Relaxed structures from a DFT study of one Rh atom on free-standing pristine monolayer 1T-TiS2

They can include metastable forms and reference structures, such as a clean host or a free molecule. Learned potentials proposed many of the starting structures, and made any amorphous part.

A slab (RhS32Ti16, net moment 3 μB), relaxed in r2SCAN+rVV10:
49
Lattice="13.645 0 0 -6.8225 11.8169 0 0 0 17" pbc="T T F"
S 0.851 2.451 6.632
S 11.077 2.469 6.649
S -0.849 5.423 6.618
S 2.557 5.413 6.623
S 5.983 5.398 6.645
S 9.361 5.391 6.642
S -2.567 8.37 6.645
S 0.856 8.392 6.627
S 7.673 8.365 6.641
S 7.669 2.435 6.675
S 4.272 2.465 6.658
S 4.273 8.372 6.652
S -4.249 11.331 6.671
S -0.86 11.329 6.667
S 2.562 11.341 6.662
S 5.955 11.326 6.664
Ti 7.67 10.322 7.928
Ti 4.247 4.387 8.043
Ti 11.085 4.389 8.038
Ti 0.858 4.492 8.026
Ti 5.94 7.326 8.036
Ti -4.236 7.351 8.027
Ti -0.874 7.37 8.027
Ti 2.577 7.398 8.029
Ti 0.839 10.303 8.049
Ti -0.837 1.534 8.055
Ti 2.522 1.513 8.066
Ti 5.98 1.486 8.098
Ti 9.352 1.466 8.091
Ti 7.681 4.446 8.074
Ti -2.525 10.367 8.075
Ti 4.232 10.38 8.068
S -2.539 6.403 9.444
S 0.848 6.399 9.442
S 4.247 6.406 9.448
S 4.249 0.479 9.476
S 7.675 0.493 9.487
S 11.091 0.483 9.472
S 0.844 0.672 9.54
S 5.951 3.45 9.478
S -0.858 3.486 9.455
S 2.553 3.492 9.463
S 9.393 3.457 9.475
S 7.672 6.389 9.458
S -4.185 9.257 9.522
S -0.83 9.339 9.465
S 2.535 9.336 9.46
S 5.896 9.287 9.519
Rh -5.957 10.38 10.382

A slab (RhS32Ti16, net moment 3 μB), relaxed in r2SCAN+rVV10:
49
Lattice="13.645 0 0 -6.8225 11.8169 0 0 0 17" pbc="T T F"
S 4.233 2.447 6.646
S 7.653 2.468 6.643
S 11.041 2.452 6.649
S 5.955 5.393 6.648
S 0.803 8.339 6.629
S 4.233 8.35 6.627
S -0.894 11.308 6.645
S 2.521 11.297 6.618
S 5.943 11.309 6.639
S 0.81 2.452 6.663
S -0.901 5.387 6.66
S 2.525 5.386 6.655
S 9.36 5.415 6.676
S 7.643 8.344 6.664
S -2.6 8.352 6.67
S -4.299 11.286 6.674
Ti 2.532 1.47 7.927
Ti 5.982 1.447 8.031
Ti 9.368 1.476 8.036
Ti 4.269 4.458 8.042
Ti 2.522 7.34 8.031
Ti 5.957 7.398 8.047
Ti 0.827 10.332 8.027
Ti 4.188 10.293 8.028
Ti 12.712 1.424 8.052
Ti 0.766 4.428 8.064
Ti 7.636 4.408 8.076
Ti 11.044 4.434 8.089
Ti -0.877 7.396 8.051
Ti 9.344 7.36 8.101
Ti -2.59 10.293 8.081
Ti 7.597 10.328 8.075
S 7.654 0.454 9.445
S 2.522 9.339 9.442
S 0.659 0.402 9.541
S 4.363 0.442 9.526
S 11.017 0.456 9.453
S -0.882 3.429 9.471
S 5.941 3.432 9.459
S 9.344 3.411 9.475
S 2.539 3.521 9.521
S -2.591 6.383 9.487
S 0.823 6.405 9.46
S 4.218 6.393 9.452
S 7.629 6.392 9.481
S -0.858 9.322 9.468
S 5.893 9.318 9.466
S -4.297 9.355 9.48
Rh 2.507 1.421 10.382

A slab (RhS32Ti16, net moment 2 μB), relaxed in r2SCAN+rVV10:
49
Lattice="13.645 0 0 -6.8225 11.8169 0 0 0 17" pbc="T T F"
S 7.696 2.449 6.978
S 4.244 2.452 6.977
S -0.85 5.413 7.014
S 2.539 5.426 6.972
S 5.969 5.437 6.976
S 9.397 5.426 6.974
S -2.56 8.37 7.009
S 0.855 8.373 7.014
S -0.853 11.305 6.975
S 0.838 2.481 7.081
S 11.107 2.478 7.082
S 4.237 8.371 7.08
S 7.696 8.381 7.076
S -4.261 11.299 7.078
S 2.56 11.301 7.082
S 5.962 11.329 7.599
Ti -0.859 7.388 8.348
Ti 5.974 1.506 8.361
Ti 4.278 4.415 8.362
Ti 7.649 4.424 8.361
Ti 0.892 4.494 8.432
Ti 11.04 4.478 8.43
Ti 2.535 7.32 8.433
Ti 9.407 7.323 8.423
Ti 0.785 10.346 8.429
Ti -2.496 10.362 8.428
Ti 2.575 1.496 8.484
Ti 9.361 1.487 8.484
Ti -0.843 1.768 8.549
Ti 5.966 7.358 8.481
Ti -5.728 10.195 8.541
Ti 4.017 10.189 8.546
S 4.331 0.492 9.818
S 7.603 0.495 9.821
S 5.968 3.447 9.786
S 2.596 3.508 9.826
S 9.343 3.51 9.821
S 4.228 6.339 9.824
S 7.707 6.341 9.816
S -2.545 6.419 9.836
S 0.828 6.413 9.84
S -0.856 9.335 9.837
S -0.859 3.588 9.945
S -4.152 9.29 9.938
S 2.436 9.287 9.944
Rh 5.962 11.328 9.901
S 1.082 0.64 10.014
S 10.842 0.63 10.028
S 5.966 9.082 10.011

A slab (RhS32Ti16, net moment 2 μB), relaxed in r2SCAN+rVV10:
49
Lattice="13.645 0 0 -6.8225 11.8169 0 0 0 17" pbc="T T F"
S 0.972 2.529 6.901
S 10.978 2.598 6.856
S 6.033 11.163 6.864
S -0.865 5.427 7.022
S 5.982 5.429 6.984
S 9.31 5.435 6.979
S 7.665 8.302 6.992
S -2.522 8.391 6.968
S 0.914 8.379 7.035
S -4.267 11.315 7.028
S -0.822 11.366 7.03
S 7.682 2.472 7.052
S 4.281 8.373 7.054
S 2.59 11.345 7.061
S 4.187 2.448 7.163
S 2.506 5.35 7.169
Ti 12.722 1.441 7.74
Ti 4.44 4.53 8.328
Ti 9.332 1.524 8.437
Ti -2.591 4.553 8.368
Ti -4.263 7.388 8.391
Ti -0.843 7.454 8.388
Ti -5.865 10.248 8.385
Ti -2.471 10.33 8.398
Ti 4.291 10.276 8.434
Ti 0.913 10.381 8.449
Ti 5.881 1.507 8.486
Ti 7.738 4.426 8.476
Ti 2.516 7.303 8.488
Ti 5.987 7.434 8.487
Ti 2.42 1.348 8.57
Ti 0.676 4.365 8.552
S 11.404 0.682 9.661
S 7.698 6.418 9.84
S -2.575 6.491 9.803
S -4.204 9.294 9.812
S -0.838 9.373 9.838
S 4.306 0.451 9.879
S 7.742 0.518 9.866
Rh -0.115 1.908 9.937
S 5.919 3.487 9.87
S 9.355 3.462 9.853
S 4.277 6.345 9.86
S 0.832 6.467 9.874
S 5.963 9.341 9.854
S 2.606 9.405 9.862
S 1.167 0.032 10.138
S 1.954 3.107 10.144
S -1.103 3.954 10.126

A slab (RhS32Ti16, net moment 3 μB), relaxed in r2SCAN+rVV10:
49
Lattice="13.645 0 0 -6.8225 11.8169 0 0 0 17" pbc="T T F"
Rh -5.943 10.369 6.617
S 0.845 2.446 7.525
S 4.301 2.482 7.54
S 11.06 2.476 7.537
S -0.856 5.42 7.514
S 2.566 5.403 7.523
S 9.371 5.388 7.541
S 7.646 8.272 7.483
S -2.575 8.372 7.528
S 0.851 8.39 7.525
S 4.251 8.363 7.544
S -0.82 11.343 7.545
S 5.845 11.343 7.48
S -4.109 11.412 7.461
S 7.672 2.459 7.56
S 5.978 5.405 7.554
S 2.55 11.345 7.558
Ti -0.843 1.53 8.925
Ti 2.603 1.467 8.939
Ti 0.852 4.454 8.904
Ti -4.222 7.38 8.932
Ti -0.857 7.359 8.908
Ti 2.565 7.401 8.927
Ti -2.524 10.386 8.944
Ti 6.016 1.512 8.975
Ti 9.375 1.452 8.975
Ti 4.23 4.395 8.96
Ti 11.055 4.404 8.952
Ti 7.671 4.454 8.974
Ti 5.927 7.331 8.967
Ti 0.81 10.317 8.963
Ti 4.215 10.35 8.976
Ti 7.658 10.328 9.072
S 0.846 0.51 10.332
S -0.85 3.445 10.335
S 2.552 3.459 10.345
S -2.551 6.415 10.338
S 0.827 6.385 10.327
S -4.26 9.344 10.336
S 4.251 0.487 10.371
S 7.675 0.501 10.383
S 11.089 0.487 10.355
S 5.964 3.446 10.379
S 9.394 3.462 10.375
S 4.236 6.407 10.358
S 7.667 6.411 10.35
S 2.541 9.326 10.359
S -0.846 9.353 10.351
S 5.962 9.352 10.36

A slab (RhS32Ti16, net moment 3 μB), relaxed in r2SCAN+rVV10:
49
Lattice="13.645 0 0 -6.8225 11.8169 0 0 0 17" pbc="T T F"
S 7.717 7.841 6.532
S 6.016 11.011 6.499
S -2.478 8.324 6.912
S 4.241 8.314 6.904
S 5.903 5.211 6.999
S 9.394 5.178 7.042
S 0.873 8.402 7.006
S -4.204 11.448 7.011
S -0.847 11.378 7.045
S 2.531 11.47 7.025
S 7.629 2.424 7.154
S -0.821 5.341 7.202
S 2.469 5.316 7.18
S 4.139 2.436 7.265
S 11.191 2.45 7.431
S 0.639 2.271 7.51
Ti 7.885 9.773 7.606
Ti 4.401 10.402 8.105
Ti 5.963 7.12 8.172
Ti -4.159 7.211 8.261
Rh 0.211 0.091 8.42
Ti -0.856 7.445 8.391
Ti 2.616 7.49 8.43
Ti 0.823 10.343 8.432
Ti -2.596 10.362 8.38
Ti 9.365 1.429 8.594
Ti 5.939 1.476 8.573
Ti 4.189 4.35 8.58
Ti 7.703 4.335 8.564
Ti 11.016 4.546 8.653
Ti 0.842 4.611 8.726
Ti 2.449 1.535 8.922
Ti 12.509 1.898 9.318
S 6.296 9.82 9.436
S -4.372 9.267 9.5
S 7.624 6.467 9.707
S 2.671 9.398 9.732
S 4.37 6.522 9.791
S -0.851 9.364 9.819
S 7.629 0.423 9.943
S -2.578 6.576 9.889
S 0.881 6.564 9.937
S 4.263 0.344 9.963
S 10.909 0.368 10.043
S 5.95 3.417 9.971
S 9.294 3.491 10.038
S 2.588 3.607 10.135
S -0.927 3.884 10.356
S 0.847 0.911 10.501

A slab (RhS32Ti16, net moment 2 μB), relaxed in r2SCAN+rVV10:
49
Lattice="13.645 0 0 -6.8225 11.8169 0 0 0 17" pbc="T T F"
S 4.257 2.462 6.738
S 7.68 2.461 6.746
S 5.968 5.426 6.736
S 0.816 2.445 6.809
S 11.126 2.446 6.813
S -0.856 5.419 6.785
S 2.543 5.428 6.761
S 9.391 5.428 6.764
S -2.554 8.37 6.791
S 0.851 8.376 6.785
S 4.262 8.414 6.809
S 7.687 8.419 6.813
S -4.297 11.295 6.813
S -0.857 11.314 6.764
S 2.594 11.304 6.813
S 5.968 11.327 6.864
Ti 2.566 1.497 8.126
Ti 9.364 1.489 8.133
Ti 4.271 4.429 8.15
Ti 5.961 7.371 8.124
Ti 5.978 1.471 8.167
Ti -2.553 4.423 8.186
Ti 0.862 4.442 8.177
Ti 7.692 4.441 8.164
Ti -0.862 7.392 8.199
Ti 2.562 7.383 8.178
Ti 9.381 7.377 8.188
Ti 0.862 10.342 8.184
Ti -2.545 10.358 8.191
Ti 12.793 1.459 8.309
Ti -5.964 10.341 8.307
Ti 4.284 10.356 8.309
S 4.293 0.502 9.573
S 7.648 0.501 9.575
S -0.856 3.477 9.628
S 2.574 3.465 9.573
S 5.962 3.454 9.554
S 9.362 3.472 9.575
S -2.561 6.404 9.599
S 0.86 6.398 9.593
S 4.259 6.382 9.572
S 7.683 6.375 9.572
S -4.247 9.347 9.637
S 2.531 9.346 9.627
S -0.853 9.361 9.599
S 1.013 0.589 9.706
S 10.918 0.591 9.718
S 5.967 9.171 9.704
Rh 5.974 11.324 10.264

A slab (RhS32Ti16, net moment 2 μB), relaxed in r2SCAN+rVV10:
49
Lattice="13.645 0 0 -6.8225 11.8169 0 0 0 17" pbc="T T F"
S 1.134 2.793 6.823
S 5.822 10.845 6.775
S -4.215 11.291 6.868
S 4.396 2.517 6.957
S 7.702 8.202 6.951
S -2.527 8.318 6.988
S 0.889 8.348 7.037
S -0.802 11.32 6.983
S 7.773 2.445 7.101
S 9.451 5.326 7.108
S -0.842 5.385 7.132
S 2.622 5.431 7.1
S 6.032 5.371 7.086
S 4.279 8.283 7.086
S 2.588 11.333 7.117
Rh -0.154 1.028 7.444
S 11.335 2.309 7.401
Ti 2.578 1.537 8.216
Ti 7.635 10.263 8.207
Ti -2.571 10.337 8.309
Ti 5.9 1.449 8.433
Ti -4.273 7.438 8.432
Ti -0.828 7.425 8.444
Ti 0.82 10.298 8.431
Ti 4.359 4.435 8.506
Ti 0.979 4.509 8.547
Ti 6.007 7.285 8.5
Ti 2.599 7.399 8.49
Ti 4.291 10.249 8.518
Ti 9.238 1.36 8.563
Ti 7.768 4.374 8.554
Ti -2.515 4.601 8.578
Ti 12.307 1.742 9.414
S 0.791 0.513 9.506
S -4.277 9.384 9.75
S 4.224 0.479 9.752
S 2.586 3.361 9.834
S -0.893 9.38 9.826
S 6.056 9.372 9.818
S 7.603 0.425 9.914
S 5.98 3.393 9.901
S 9.421 3.412 9.94
S 4.315 6.374 9.921
S 7.724 6.408 9.901
S -2.534 6.486 9.924
S 0.888 6.464 9.89
S 2.529 9.301 9.877
S 10.836 0.244 10.222
S -0.773 3.757 10.225

A slab (RhS32Ti16, net moment 3 μB), relaxed in r2SCAN+rVV10:
49
Lattice="13.645 0 0 -6.8225 11.8169 0 0 0 17" pbc="T T F"
S 1.18 2.535 6.755
S 10.789 2.537 6.754
S -0.838 5.415 6.955
S 2.648 5.439 7.027
S 9.299 5.428 7.02
S -2.597 8.356 7.043
S 0.91 8.368 7.047
S 4.305 2.437 7.113
S 7.632 2.429 7.106
S 5.972 5.429 7.117
S -0.851 11.274 7.06
S 4.306 8.394 7.193
S 7.651 8.395 7.192
S -4.333 11.273 7.163
S 2.644 11.278 7.161
S 5.981 11.292 7.291
Ti -0.838 1.938 7.565
Ti 0.976 4.507 8.367
Ti 10.97 4.478 8.353
Ti -0.86 7.308 8.352
Ti 2.563 1.41 8.503
Ti 9.332 1.406 8.494
Ti 5.96 1.469 8.492
Ti 4.298 4.413 8.5
Ti 7.65 4.425 8.491
Ti 2.62 7.434 8.501
Ti 9.34 7.433 8.495
Ti -2.505 10.302 8.475
Ti 0.816 10.278 8.476
Ti 5.973 7.387 8.604
Ti -5.933 10.362 8.757
Ti 4.25 10.381 8.755
Rh 12.828 0.617 9.463
S -0.847 3.243 9.51
S 2.51 3.45 9.839
S 9.439 3.451 9.831
S -2.5 6.324 9.809
S 0.808 6.329 9.817
S 4.32 0.436 9.886
S 7.632 0.45 9.883
S 5.972 3.423 9.919
S 7.711 6.347 9.938
S 4.243 6.358 9.943
S -0.846 9.29 9.861
S -4.143 9.244 9.983
S 2.452 9.259 9.983
S 5.976 9.268 10.087
S 1.315 0.346 10.246
S 10.678 0.367 10.218
